Relaxed structures from a DFT study of an adlayer of vtms on Cu(111)

They can include metastable forms and reference structures, such as a clean host or a free molecule. Learned potentials proposed many of the starting structures, and made any amorphous part.

A slab (C20Cu100H48Si4), relaxed in rev-vdW-DF2 with the first 50 atoms held:
172
Lattice="12.7551 0 0 -6.3776 11.0463 0 0 0 25" pbc="T T F"
Cu 1.275 0.736 6
Cu 3.826 0.736 6
Cu 6.378 0.736 6
Cu 8.929 0.736 6
Cu 11.48 0.736 6
Cu 0 2.946 6
Cu 2.551 2.946 6
Cu 5.102 2.946 6
Cu 7.653 2.946 6
Cu 10.204 2.946 6
Cu -1.276 5.155 6
Cu 1.275 5.155 6
Cu 3.826 5.155 6
Cu 6.378 5.155 6
Cu 8.929 5.155 6
Cu -2.551 7.364 6
Cu 0 7.364 6
Cu 2.551 7.364 6
Cu 5.102 7.364 6
Cu 7.653 7.364 6
Cu -3.827 9.573 6
Cu -1.276 9.573 6
Cu 1.275 9.573 6
Cu 3.826 9.573 6
Cu 6.378 9.573 6
Cu 0 0 8.083
Cu 2.551 0 8.083
Cu 5.102 0 8.083
Cu 7.653 0 8.083
Cu 10.204 0 8.083
Cu -1.276 2.209 8.083
Cu 1.276 2.209 8.083
Cu 3.826 2.209 8.083
Cu 6.378 2.209 8.083
Cu 8.929 2.209 8.083
Cu -2.551 4.418 8.083
Cu 0 4.418 8.083
Cu 2.551 4.418 8.083
Cu 5.102 4.418 8.083
Cu 7.653 4.418 8.083
Cu -3.827 6.628 8.083
Cu -1.276 6.628 8.083
Cu 1.275 6.628 8.083
Cu 3.826 6.628 8.083
Cu 6.378 6.628 8.083
Cu -5.102 8.837 8.083
Cu -2.551 8.837 8.083
Cu 0 8.837 8.083
Cu 2.551 8.837 8.083
Cu 5.102 8.837 8.083
Cu 2.536 1.481 10.134
Cu -1.288 3.682 10.129
Cu 1.265 3.691 10.128
Cu 3.81 3.688 10.129
Cu 6.367 3.682 10.126
Cu 8.909 3.696 10.136
Cu -2.563 5.902 10.131
Cu -0.005 5.907 10.13
Cu 5.082 5.904 10.128
Cu -1.284 8.113 10.134
Cu -5.112 10.321 10.136
Cu -2.562 10.318 10.133
Cu 2.536 10.328 10.124
Cu -0.037 1.466 10.19
Cu 5.113 1.464 10.184
Cu 7.616 1.465 10.182
Cu 10.213 1.462 10.178
Cu 2.538 5.931 10.18
Cu 7.644 5.92 10.167
Cu -3.865 8.095 10.184
Cu 1.294 8.097 10.178
Cu 3.802 8.101 10.162
Cu 6.39 8.085 10.186
Cu -0.011 10.344 10.171
Cu 5.107 10.334 10.159
Cu 6.323 5.139 12.135
Cu 3.809 9.628 12.115
Cu 1.256 0.752 12.201
Cu 3.784 0.764 12.181
Cu 8.89 0.769 12.192
Cu -0.013 2.974 12.181
Cu 2.522 2.965 12.187
Cu 5.061 2.981 12.174
Cu 7.621 2.966 12.186
Cu 10.177 2.985 12.162
Cu -1.272 5.166 12.156
Cu 1.238 5.153 12.187
Cu 3.788 5.156 12.181
Cu 8.923 5.176 12.182
Cu -2.553 7.39 12.178
Cu -0.018 7.378 12.188
Cu 5.088 7.378 12.18
Cu -3.848 9.608 12.187
Cu -1.306 9.587 12.163
Cu 1.268 9.583 12.166
Cu 6.387 9.559 12.183
Cu 6.338 0.784 12.521
Cu 11.473 0.788 12.476
Cu 2.509 7.367 12.485
Cu 7.634 7.364 12.527
H 8.924 5.224 14.162
C 8.767 6.322 14.194
H 4.675 7.447 14.229
C 3.674 6.998 14.331
H -1.101 10.058 14.334
C 5.362 0.102 14.438
H 3.87 10.464 14.43
C 10.663 0.429 14.476
H -3.078 6.866 14.478
H 4.41 0.619 14.608
C 12.03 0.634 14.64
H 5.556 4.033 14.556
H 3.682 5.938 14.608
H 6.702 6.068 14.611
C 7.507 6.82 14.606
C 2.567 7.8 14.63
H 2.742 8.884 14.57
H 6.274 10.774 14.605
H 9.941 1.214 14.717
H 2.126 2.712 14.713
H -0.36 4.235 14.66
H -0.691 6.587 14.711
H 7.448 0.048 14.79
C 6.569 0.71 14.76
H -4.309 10.003 14.844
H 8.665 3.184 14.899
H -1.923 3.56 15.15
H -0.826 8.285 15.221
H 4.313 3.083 15.397
H 2.287 1.143 15.535
C 5.321 3.509 15.499
C -0.873 3.667 15.455
C -0.482 7.289 15.535
C 1.824 2.138 15.607
Si -0.043 2.007 15.734
H -3.047 9.059 15.662
H 5.241 9.147 15.727
C -4.075 9.441 15.764
Si 6.615 2.213 15.899
C 8.317 2.994 15.929
H 1.858 4.884 15.861
Si 1.341 7.321 15.978
Si 7.488 8.02 16.049
H 5.292 4.255 16.313
H 9.053 2.345 16.43
H -0.85 4.266 16.379
H -1.075 6.983 16.414
H 2.23 2.64 16.499
H 8.303 3.956 16.466
C 5.755 8.581 16.514
H -4.085 10.136 16.619
C 1.867 5.649 16.652
H 5.132 7.706 16.76
H 1.3 9.646 16.879
H 2.885 5.691 17.069
H -3.611 6.633 17.32
C 1.589 8.662 17.282
H 1.186 5.312 17.45
H 5.798 9.219 17.41
C -0.452 1.427 17.488
C 8.133 7.021 17.521
H 5.231 1.063 17.637
H 11.219 1.284 17.622
C 6.234 1.52 17.614
H 2.639 8.723 17.606
H 0.043 0.472 17.721
H 7.479 6.16 17.735
H 6.961 0.749 17.914
H -0.112 2.171 18.226
H 0.965 8.471 18.17
H 6.261 2.321 18.371
H 8.179 7.641 18.43

A slab (C20Cu100H48Si4), relaxed in rev-vdW-DF2 with the first 50 atoms held:
172
Lattice="12.7551 0 0 -6.3776 11.0463 0 0 0 25" pbc="T T F"
Cu 1.275 0.736 6
Cu 3.826 0.736 6
Cu 6.378 0.736 6
Cu 8.929 0.736 6
Cu 11.48 0.736 6
Cu 0 2.946 6
Cu 2.551 2.946 6
Cu 5.102 2.946 6
Cu 7.653 2.946 6
Cu 10.204 2.946 6
Cu -1.276 5.155 6
Cu 1.275 5.155 6
Cu 3.826 5.155 6
Cu 6.378 5.155 6
Cu 8.929 5.155 6
Cu -2.551 7.364 6
Cu 0 7.364 6
Cu 2.551 7.364 6
Cu 5.102 7.364 6
Cu 7.653 7.364 6
Cu -3.827 9.573 6
Cu -1.276 9.573 6
Cu 1.275 9.573 6
Cu 3.826 9.573 6
Cu 6.378 9.573 6
Cu 0 0 8.083
Cu 2.551 0 8.083
Cu 5.102 0 8.083
Cu 7.653 0 8.083
Cu 10.204 0 8.083
Cu -1.276 2.209 8.083
Cu 1.276 2.209 8.083
Cu 3.826 2.209 8.083
Cu 6.378 2.209 8.083
Cu 8.929 2.209 8.083
Cu -2.551 4.418 8.083
Cu 0 4.418 8.083
Cu 2.551 4.418 8.083
Cu 5.102 4.418 8.083
Cu 7.653 4.418 8.083
Cu -3.827 6.628 8.083
Cu -1.276 6.628 8.083
Cu 1.275 6.628 8.083
Cu 3.826 6.628 8.083
Cu 6.378 6.628 8.083
Cu -5.102 8.837 8.083
Cu -2.551 8.837 8.083
Cu 0 8.837 8.083
Cu 2.551 8.837 8.083
Cu 5.102 8.837 8.083
Cu 2.535 1.481 10.134
Cu -1.289 3.682 10.129
Cu 1.265 3.692 10.128
Cu 3.81 3.688 10.129
Cu 6.366 3.682 10.126
Cu 8.908 3.696 10.136
Cu -2.564 5.902 10.131
Cu -0.005 5.907 10.13
Cu 5.081 5.905 10.128
Cu -1.284 8.113 10.133
Cu -5.112 10.321 10.135
Cu -2.563 10.318 10.133
Cu 2.535 10.328 10.123
Cu -0.037 1.466 10.19
Cu 5.112 1.464 10.185
Cu 7.615 1.465 10.182
Cu 10.213 1.462 10.178
Cu 2.538 5.931 10.18
Cu 7.643 5.92 10.167
Cu -3.865 8.094 10.185
Cu 1.293 8.098 10.178
Cu 3.801 8.102 10.162
Cu 6.389 8.085 10.186
Cu -0.012 10.344 10.171
Cu 5.107 10.334 10.158
Cu 6.321 5.14 12.135
Cu 3.808 9.63 12.112
Cu 1.255 0.752 12.2
Cu 3.783 0.764 12.181
Cu 8.888 0.77 12.193
Cu -0.013 2.974 12.181
Cu 2.522 2.965 12.187
Cu 5.06 2.981 12.175
Cu 7.619 2.965 12.185
Cu 10.176 2.985 12.162
Cu -1.273 5.167 12.157
Cu 1.238 5.154 12.188
Cu 3.787 5.156 12.181
Cu 8.921 5.176 12.182
Cu -2.553 7.39 12.177
Cu -0.019 7.378 12.189
Cu 5.086 7.379 12.18
Cu -3.849 9.607 12.188
Cu -1.307 9.586 12.162
Cu 1.266 9.584 12.165
Cu 6.388 9.559 12.181
Cu 6.336 0.782 12.523
Cu 11.473 0.788 12.473
Cu 2.509 7.368 12.485
Cu 7.633 7.363 12.53
H 8.892 5.209 14.161
C 8.744 6.309 14.199
H 4.666 7.51 14.227
C 3.676 7.039 14.337
H -1.128 10.058 14.332
C 5.346 0.101 14.437
H 3.879 10.437 14.422
C 10.665 0.406 14.468
H -3.097 6.844 14.485
H 4.399 0.627 14.604
C 12.031 0.619 14.631
H 5.56 4.018 14.557
H 3.708 5.981 14.617
H 6.673 6.073 14.605
C 7.487 6.815 14.609
C 2.55 7.816 14.63
H 2.699 8.904 14.564
H 6.28 10.762 14.594
H 9.939 1.184 14.714
H 2.125 2.69 14.713
H -0.356 4.23 14.67
H -0.703 6.594 14.7
H 7.43 0.025 14.794
C 6.557 0.697 14.763
H 8.667 3.16 14.894
H -4.316 9.99 14.858
H -1.924 3.528 15.097
H -0.834 8.286 15.233
H 4.316 3.083 15.414
C -0.887 3.648 15.441
H 2.278 1.126 15.545
C 5.328 3.501 15.505
C -0.491 7.285 15.532
C 1.817 2.123 15.609
Si -0.05 1.993 15.729
H -3.053 9.039 15.668
H 1.859 4.88 15.796
H 5.243 9.167 15.775
C -4.08 9.424 15.776
Si 6.616 2.199 15.902
C 8.323 2.971 15.925
Si 1.332 7.308 15.972
Si 7.48 8.006 16.061
H 5.312 4.252 16.314
H 9.058 2.318 16.422
H -0.907 4.24 16.371
H -1.083 6.969 16.409
H 2.221 2.63 16.499
H 8.316 3.933 16.463
C 5.753 8.57 16.542
C 1.862 5.622 16.608
H -4.084 10.117 16.633
H 5.12 7.695 16.763
H 1.287 9.616 16.917
H 2.878 5.657 17.03
H -3.616 6.604 17.312
C 1.581 8.625 17.3
H 1.179 5.261 17.392
C -0.466 1.411 17.481
C 8.13 6.992 17.521
H 5.806 9.18 17.458
H 5.233 1.056 17.644
H 11.206 1.265 17.609
C 6.237 1.508 17.619
H 2.633 8.686 17.62
H 0.031 0.457 17.715
H 7.475 6.132 17.731
H 6.961 0.734 17.917
H -0.13 2.156 18.22
H 0.963 8.416 18.188
H 6.27 2.309 18.375
H 8.183 7.605 18.435

A slab (C20Cu100H48Si4), relaxed in rev-vdW-DF2 with the first 50 atoms held:
172
Lattice="12.7551 0 0 -6.3776 11.0463 0 0 0 25" pbc="T T F"
Cu 1.275 0.736 6
Cu 3.826 0.736 6
Cu 6.378 0.736 6
Cu 8.929 0.736 6
Cu 11.48 0.736 6
Cu 0 2.946 6
Cu 2.551 2.946 6
Cu 5.102 2.946 6
Cu 7.653 2.946 6
Cu 10.204 2.946 6
Cu -1.276 5.155 6
Cu 1.275 5.155 6
Cu 3.826 5.155 6
Cu 6.378 5.155 6
Cu 8.929 5.155 6
Cu -2.551 7.364 6
Cu 0 7.364 6
Cu 2.551 7.364 6
Cu 5.102 7.364 6
Cu 7.653 7.364 6
Cu -3.827 9.573 6
Cu -1.276 9.573 6
Cu 1.275 9.573 6
Cu 3.826 9.573 6
Cu 6.378 9.573 6
Cu 0 0 8.083
Cu 2.551 0 8.083
Cu 5.102 0 8.083
Cu 7.653 0 8.083
Cu 10.204 0 8.083
Cu -1.276 2.209 8.083
Cu 1.276 2.209 8.083
Cu 3.826 2.209 8.083
Cu 6.378 2.209 8.083
Cu 8.929 2.209 8.083
Cu -2.551 4.418 8.083
Cu 0 4.418 8.083
Cu 2.551 4.418 8.083
Cu 5.102 4.418 8.083
Cu 7.653 4.418 8.083
Cu -3.827 6.628 8.083
Cu -1.276 6.628 8.083
Cu 1.275 6.628 8.083
Cu 3.826 6.628 8.083
Cu 6.378 6.628 8.083
Cu -5.102 8.837 8.083
Cu -2.551 8.837 8.083
Cu 0 8.837 8.083
Cu 2.551 8.837 8.083
Cu 5.102 8.837 8.083
Cu 2.535 1.48 10.134
Cu -1.289 3.681 10.129
Cu 1.265 3.69 10.128
Cu 3.809 3.687 10.129
Cu 6.367 3.682 10.126
Cu 8.909 3.695 10.136
Cu -2.564 5.901 10.131
Cu -0.006 5.906 10.13
Cu 5.081 5.904 10.128
Cu -1.284 8.112 10.133
Cu -5.112 10.32 10.136
Cu -2.563 10.318 10.133
Cu 2.535 10.327 10.123
Cu -0.037 1.465 10.19
Cu 5.112 1.463 10.184
Cu 7.615 1.464 10.182
Cu 10.213 1.461 10.178
Cu 2.537 5.93 10.18
Cu 7.643 5.92 10.167
Cu -3.865 8.094 10.184
Cu 1.293 8.097 10.178
Cu 3.801 8.1 10.162
Cu 6.389 8.084 10.186
Cu -0.012 10.343 10.171
Cu 5.107 10.333 10.158
Cu 6.322 5.138 12.135
Cu 3.808 9.627 12.114
Cu 1.255 0.751 12.201
Cu 3.782 0.762 12.181
Cu 8.888 0.767 12.192
Cu -0.014 2.973 12.181
Cu 2.521 2.963 12.187
Cu 5.06 2.979 12.174
Cu 7.619 2.964 12.185
Cu 10.176 2.982 12.163
Cu -1.273 5.165 12.156
Cu 1.237 5.151 12.187
Cu 3.787 5.154 12.181
Cu 8.922 5.174 12.182
Cu -2.554 7.389 12.177
Cu -0.019 7.377 12.188
Cu 5.087 7.377 12.18
Cu -3.849 9.606 12.188
Cu -1.307 9.585 12.163
Cu 1.266 9.582 12.166
Cu 6.387 9.557 12.182
Cu 6.336 0.781 12.522
Cu 11.473 0.785 12.474
Cu 2.507 7.366 12.483
Cu 7.633 7.362 12.529
H 8.916 5.213 14.16
C 8.759 6.311 14.194
H 4.668 7.469 14.228
C 3.672 7.01 14.331
H -1.112 10.052 14.336
C 5.353 0.095 14.439
H 3.873 10.439 14.422
C 10.665 0.406 14.472
H -3.087 6.855 14.481
H 4.402 0.614 14.607
C 12.032 0.611 14.634
H 5.557 4.026 14.553
H 3.691 5.95 14.609
H 6.691 6.057 14.602
C 7.497 6.808 14.605
C 2.555 7.799 14.627
H 2.718 8.885 14.568
H 6.277 10.751 14.594
H 9.943 1.187 14.719
H 2.127 2.687 14.712
H -0.362 4.207 14.664
H -0.695 6.554 14.707
H 7.438 0.037 14.792
C 6.559 0.701 14.761
H 8.666 3.165 14.893
H -4.312 9.979 14.86
H -1.923 3.53 15.157
H -0.838 8.255 15.201
H 4.312 3.085 15.401
H 2.291 1.12 15.535
C 5.323 3.507 15.499
C -0.872 3.638 15.459
C -0.49 7.263 15.525
C 1.826 2.114 15.606
Si -0.041 1.979 15.733
H -3.052 9.038 15.687
H 1.864 4.874 15.85
H 5.24 9.145 15.758
C -4.082 9.418 15.782
Si 6.612 2.206 15.898
C 8.319 2.977 15.924
Si 1.331 7.307 15.972
Si 7.48 7.995 16.059
H 5.301 4.255 16.31
H 9.05 2.323 16.423
H -0.848 4.237 16.384
H -1.084 6.963 16.405
H 2.23 2.618 16.498
H 8.311 3.939 16.461
C 5.75 8.556 16.532
C 1.867 5.636 16.642
H -4.1 10.114 16.637
H 5.12 7.68 16.757
H 1.264 9.629 16.879
H 2.885 5.685 17.059
H -3.621 6.59 17.314
C 1.566 8.647 17.279
H 1.189 5.293 17.439
H 5.796 9.173 17.443
C -0.447 1.389 17.485
C 8.125 6.981 17.52
H 5.226 1.067 17.64
H 11.225 1.244 17.619
C 6.231 1.517 17.615
H 2.617 8.721 17.599
H 0.05 0.433 17.711
H 7.467 6.122 17.73
H 6.954 0.743 17.914
H -0.106 2.13 18.226
H 0.948 8.446 18.168
H 6.264 2.319 18.37
H 8.176 7.593 18.435

A slab (C25Cu100H60Si5), relaxed in rev-vdW-DF2 with the first 50 atoms held:
190
Lattice="12.7551 0 0 -6.3776 11.0463 0 0 0 25" pbc="T T F"
Cu 1.275 0.736 6
Cu 3.826 0.736 6
Cu 6.378 0.736 6
Cu 8.929 0.736 6
Cu 11.48 0.736 6
Cu 0 2.946 6
Cu 2.551 2.946 6
Cu 5.102 2.946 6
Cu 7.653 2.946 6
Cu 10.204 2.946 6
Cu -1.276 5.155 6
Cu 1.275 5.155 6
Cu 3.826 5.155 6
Cu 6.378 5.155 6
Cu 8.929 5.155 6
Cu -2.551 7.364 6
Cu 0 7.364 6
Cu 2.551 7.364 6
Cu 5.102 7.364 6
Cu 7.653 7.364 6
Cu -3.827 9.573 6
Cu -1.276 9.573 6
Cu 1.275 9.573 6
Cu 3.826 9.573 6
Cu 6.378 9.573 6
Cu 0 0 8.083
Cu 2.551 0 8.083
Cu 5.102 0 8.083
Cu 7.653 0 8.083
Cu 10.204 0 8.083
Cu -1.276 2.209 8.083
Cu 1.276 2.209 8.083
Cu 3.826 2.209 8.083
Cu 6.378 2.209 8.083
Cu 8.929 2.209 8.083
Cu -2.551 4.418 8.083
Cu 0 4.418 8.083
Cu 2.551 4.418 8.083
Cu 5.102 4.418 8.083
Cu 7.653 4.418 8.083
Cu -3.827 6.628 8.083
Cu -1.276 6.628 8.083
Cu 1.275 6.628 8.083
Cu 3.826 6.628 8.083
Cu 6.378 6.628 8.083
Cu -5.102 8.837 8.083
Cu -2.551 8.837 8.083
Cu 0 8.837 8.083
Cu 2.551 8.837 8.083
Cu 5.102 8.837 8.083
Cu 2.546 1.48 10.137
Cu 10.197 1.481 10.137
Cu 3.817 3.689 10.142
Cu 6.371 3.689 10.144
Cu 8.93 3.686 10.141
Cu -2.561 5.892 10.136
Cu -0.003 5.891 10.149
Cu 2.546 5.892 10.149
Cu 5.097 5.895 10.147
Cu 7.645 5.893 10.149
Cu -3.834 8.098 10.145
Cu -1.281 8.102 10.145
Cu 1.271 8.104 10.149
Cu 3.822 8.101 10.149
Cu 6.371 8.098 10.146
Cu -5.112 10.312 10.133
Cu -2.555 10.311 10.142
Cu 2.547 10.309 10.147
Cu 5.097 10.314 10.141
Cu -0.004 1.507 10.189
Cu 5.109 1.473 10.165
Cu 7.638 1.471 10.162
Cu -1.255 3.676 10.192
Cu 1.249 3.675 10.19
Cu -0.002 10.323 10.171
Cu 1.282 0.722 12.173
Cu 3.813 0.738 12.194
Cu 8.923 0.733 12.189
Cu 11.46 0.74 12.181
Cu 2.559 2.943 12.193
Cu 10.189 2.949 12.203
Cu 5.09 2.965 12.201
Cu 7.647 2.963 12.183
Cu -1.31 5.194 12.184
Cu 1.27 5.181 12.196
Cu 3.824 5.167 12.213
Cu 6.365 5.166 12.217
Cu 8.912 5.163 12.206
Cu -2.569 7.37 12.208
Cu -0.01 7.376 12.215
Cu 2.542 7.373 12.216
Cu 5.09 7.369 12.219
Cu 7.639 7.367 12.218
Cu -3.839 9.569 12.188
Cu -1.286 9.575 12.195
Cu 1.269 9.575 12.219
Cu 3.816 9.572 12.21
Cu 6.362 9.568 12.189
Cu 6.363 0.745 12.304
Cu -0.007 2.943 12.501
H 1.01 4.706 14.419
H -2.374 9.397 14.436
C 0.86 3.616 14.469
H 9.818 1.115 14.621
H 7.593 2.085 14.622
H 1.095 0.149 14.69
H 1.765 3.035 14.673
C -0.403 3.08 14.68
H -1.229 3.809 14.696
H 5.914 10.344 14.653
H 3.276 1.349 14.785
H 8.446 4.692 14.788
C 6.603 1.744 14.948
H 5.825 2.515 14.958
H 6.56 7.32 15.148
H 2.047 8.09 15.13
C -6.205 11.009 15.262
C 6.385 0.488 15.392
H 5.003 5.489 15.432
H -2.566 6.267 15.399
H 0.86 10.841 15.369
C -2.174 9.333 15.522
C 10.147 1.239 15.67
Si -0.76 1.538 15.72
H -1.412 8.549 15.665
C 8.811 4.762 15.823
C 3.482 1.268 15.868
H 3.671 8.451 15.941
C 2.579 8.475 16.01
H -3.108 8.997 16.003
H 9.594 2.091 16.097
C 6.326 6.929 16.147
H 9.855 0.325 16.206
H 3.805 2.257 16.228
C -2.983 5.62 16.188
H -5.924 10.455 16.175
Si -1.605 10.991 16.194
C 5.471 5.916 16.337
H 2.542 1.016 16.379
H 8.321 4.093 16.538
H 6.849 7.414 16.979
H 2.821 4.284 17.109
H 0.837 8.907 17.066
C 1.936 8.936 17.093
H 5.74 2.821 17.293
H -0.164 6.803 17.263
H -0.014 5.046 17.422
C -0.209 2.046 17.456
H 0.866 2.283 17.465
H 4.902 10.381 17.73
H -0.747 2.937 17.805
Si -2.349 5.82 17.94
C -0.473 5.938 17.873
H 2.616 5.877 17.856
C 3.131 4.91 17.962
Si 5 5.138 17.977
H 4.984 8.633 17.986
C -1.374 10.825 18.059
H 8.575 0.929 18.204
H -0.387 1.237 18.181
C 5.841 3.464 18.176
H -2.689 8.295 18.169
H -0.745 9.964 18.328
H 6.917 3.586 18.371
C 4.615 9.574 18.416
H 5.457 0.681 18.489
H 9.93 3.402 18.515
H -2.358 10.679 18.535
H -4.123 7.402 18.724
C -3.022 7.401 18.714
Si 2.751 9.564 18.662
H 2.766 4.425 18.881
H -0.036 6.071 18.876
H 5.407 2.932 19.039
C 9.825 4.379 19.009
C 8.558 0.266 19.082
H 8.766 4.502 19.284
H 6.62 6.41 19.398
H 5.138 9.745 19.371
H 7.535 0.27 19.485
C 5.548 6.165 19.456
H 4.993 7.104 19.57
H 9.219 0.703 19.847
H -2.676 7.497 19.756
H -2.352 4.344 19.946
H 2.56 7.386 19.9
C 2.247 8.425 20.077
H 1.151 8.428 20.198
H 5.399 5.575 20.375
H 2.688 8.758 21.03

A slab (C25Cu100H60Si5), relaxed in rev-vdW-DF2 with the first 50 atoms held:
190
Lattice="12.7551 0 0 -6.3776 11.0463 0 0 0 25" pbc="T T F"
Cu 1.275 0.736 6
Cu 3.826 0.736 6
Cu 6.378 0.736 6
Cu 8.929 0.736 6
Cu 11.48 0.736 6
Cu 0 2.946 6
Cu 2.551 2.946 6
Cu 5.102 2.946 6
Cu 7.653 2.946 6
Cu 10.204 2.946 6
Cu -1.276 5.155 6
Cu 1.275 5.155 6
Cu 3.826 5.155 6
Cu 6.378 5.155 6
Cu 8.929 5.155 6
Cu -2.551 7.364 6
Cu 0 7.364 6
Cu 2.551 7.364 6
Cu 5.102 7.364 6
Cu 7.653 7.364 6
Cu -3.827 9.573 6
Cu -1.276 9.573 6
Cu 1.275 9.573 6
Cu 3.826 9.573 6
Cu 6.378 9.573 6
Cu 0 0 8.083
Cu 2.551 0 8.083
Cu 5.102 0 8.083
Cu 7.653 0 8.083
Cu 10.204 0 8.083
Cu -1.276 2.209 8.083
Cu 1.276 2.209 8.083
Cu 3.826 2.209 8.083
Cu 6.378 2.209 8.083
Cu 8.929 2.209 8.083
Cu -2.551 4.418 8.083
Cu 0 4.418 8.083
Cu 2.551 4.418 8.083
Cu 5.102 4.418 8.083
Cu 7.653 4.418 8.083
Cu -3.827 6.628 8.083
Cu -1.276 6.628 8.083
Cu 1.275 6.628 8.083
Cu 3.826 6.628 8.083
Cu 6.378 6.628 8.083
Cu -5.102 8.837 8.083
Cu -2.551 8.837 8.083
Cu 0 8.837 8.083
Cu 2.551 8.837 8.083
Cu 5.102 8.837 8.083
Cu 2.542 1.474 10.136
Cu 5.098 1.475 10.147
Cu 7.644 1.478 10.144
Cu 10.192 1.475 10.14
Cu 3.824 3.689 10.135
Cu 6.371 3.688 10.149
Cu 8.926 3.688 10.146
Cu -2.563 5.891 10.142
Cu -0.008 5.892 10.139
Cu 2.543 5.893 10.144
Cu 5.101 5.899 10.144
Cu -3.842 8.108 10.143
Cu -1.284 8.104 10.147
Cu 3.824 8.107 10.14
Cu 6.373 8.107 10.147
Cu -5.118 10.323 10.143
Cu -2.566 10.319 10.136
Cu 5.091 10.32 10.137
Cu -0.004 1.511 10.194
Cu -1.253 3.669 10.19
Cu 1.26 3.673 10.165
Cu 7.647 5.898 10.154
Cu 1.27 8.123 10.168
Cu 0.006 10.298 10.181
Cu 2.512 10.294 10.196
Cu 3.814 0.745 12.209
Cu 6.365 0.746 12.201
Cu 8.907 0.734 12.196
Cu 1.27 0.752 12.202
Cu 11.462 0.76 12.187
Cu 2.596 2.933 12.171
Cu 10.171 2.944 12.201
Cu 5.104 2.955 12.216
Cu 7.639 2.961 12.2
Cu -1.323 5.169 12.183
Cu 1.274 5.165 12.164
Cu 3.829 5.156 12.198
Cu 6.368 5.164 12.219
Cu 8.906 5.163 12.224
Cu -2.589 7.371 12.205
Cu -0.024 7.362 12.165
Cu 2.566 7.374 12.18
Cu 5.097 7.374 12.208
Cu 7.635 7.373 12.226
Cu -3.861 9.583 12.208
Cu -1.349 9.597 12.174
Cu 3.822 9.585 12.196
Cu 6.362 9.58 12.195
Cu 0.016 2.971 12.491
Cu 1.212 9.565 12.478
H 1.166 5.106 14.23
H 0.131 7.333 14.185
C 0.346 4.369 14.326
C 0.861 8.165 14.262
H -0.711 9.574 14.433
H 5.657 10.906 14.409
C 0.385 9.461 14.505
H 7.676 1.795 14.603
H 1.706 2.77 14.587
C 0.636 3.039 14.62
H -0.63 4.802 14.576
H 1.86 7.856 14.591
H 10.065 2.386 14.718
H 5.005 6.938 14.669
H -3.175 10.453 14.839
H 3.503 10.719 14.824
H -2.456 7.431 15.08
H 6.041 1.443 15.207
H 6.648 4.699 15.158
H 3.322 5.274 15.226
H -5.507 11.017 15.196
C 12.552 0.168 15.333
C 7.113 1.352 15.441
H 7.334 8.369 15.568
Si -0.436 1.974 15.745
C 10.555 2.608 15.682
C 4.537 6.913 15.664
C 3.04 10.32 15.74
Si 1.198 10.617 15.747
H 3.74 1.547 15.832
H 10.521 3.701 15.823
H 3.278 9.246 15.793
C -3.072 10.504 15.938
C 3.605 6.011 15.998
C -2.217 7.595 16.147
H 5.812 10.572 16.148
C 6.786 4.518 16.231
H -1.165 7.901 16.218
H 7.316 1.964 16.331
H 8.723 5.263 16.264
H 4.901 7.665 16.369
C 3.603 0.656 16.458
H 9.94 2.161 16.478
C 7.616 8.357 16.634
H 3.514 10.808 16.606
H 5.926 4.068 16.738
H -2.323 6.631 16.668
C 7.923 4.816 16.871
H 0.568 5.215 16.906
Si -3.36 8.901 16.876
H 7.468 7.33 17.001
H 0.671 6.971 17.108
H 6.925 9.019 17.178
C 0.534 10.132 17.445
H 3.73 0.81 17.536
C 0.218 2.183 17.505
H -0.547 10.316 17.508
H 1.253 1.816 17.583
C 0.967 6.01 17.553
Si 2.839 5.901 17.703
H 0.724 9.076 17.688
H 3.073 3.418 17.79
H 0.19 3.222 17.861
H -0.4 1.575 18.187
H 1.025 10.75 18.216
H 3.166 8.298 18.336
H -2.08 4.066 18.468
C 3.318 4.247 18.471
H 0.474 5.928 18.536
H 8.347 2.024 18.656
H 4.399 4.204 18.677
Si 8.225 4.521 18.7
C -3.038 9.142 18.715
C 3.466 7.327 18.759
H 4.563 7.321 18.848
H 6.663 2.56 18.855
H -2.363 5.772 18.878
H -1.992 9.401 18.936
C -2.699 4.742 19.077
H -3.68 9.937 19.127
C 7.704 2.767 19.154
H -3.272 8.216 19.263
H 2.784 4.072 19.418
H 7.467 6.779 19.491
H 6.143 5.598 19.566
C 7.222 5.734 19.736
H 3.049 7.265 19.776
H -2.489 4.525 20.136
H 7.779 2.602 20.24
H 7.413 5.586 20.811
